Crystal record: Pb3TaHf2O9 (P-3m1)

Pb3TaHf2O9 was built from Ba3TaTi2O9 (P-3m1; itself a constructed crystal) by replacing Ba by Pb, then replacing Ti by Hf.

r2SCAN: meta-GGA DFT (VASP), gave the structure
MACE-MPA-0: machine-learned potential, relaxed for itself

Computing times, on virtual CPUs of a shared AMD EPYC server
Method | k-points | One run
r2SCAN (VASP) | 7×7×5 | not given
r2SCAN (GPAW) | 7×7×5 | 8.3 min on 8 CPUs
MVS (VASP) | 7×7×5 | not given
SCAN (VASP) | 7×7×5 | not given
HSE06 (VASP) | 8×8×6 | not given
MACE-MPA-0 | n/a | under 1 s on 1 CPU
One run is the wall time to compute the 15-atom cell from scratch, at fixed geometry with those k-points, plus any analysis of its bands, orbitals and charges, which differs between methods. HSE06 (VASP) takes its exact exchange from every second k-point along each axis.

The density of states is a broadened average over interpolated bands, and can be 20% or more from the value at the Fermi level itself.

The crystal is trigonal, P-3m1 (No. 164), with a = 5.807 Å, c = 7.086 Å. Its sites are O 3e (0, 1/2, 0), 6i (0.3265, 0.1633, 0.338); Hf 2d (2/3, 1/3, 0.169); Pb 1a (0, 0, 0), 2d (1/3, 2/3, 0.326); Ta 1b (0, 0, 1/2).

At 0 K, MACE-MPA-0 finds it unstable, with imaginary vibration at the zone centre (down to 56i cm⁻¹).

Property | Method and value
Formation energy (eV/atom) | r2SCAN gives −2.634, MACE-MPA-0 gives −2.572
Volume per atom (Å³) | r2SCAN gives 13.80, MACE-MPA-0 gives 14.16
Bulk modulus (GPa) | MACE-MPA-0 gives 164
Density of states within 0.4 eV of E_F (states/eV per atom) | r2SCAN gives 0.31

It has no band gap in r2SCAN, and the states at the Fermi level are mainly Ta d and Pb p. It has none in HSE06 either.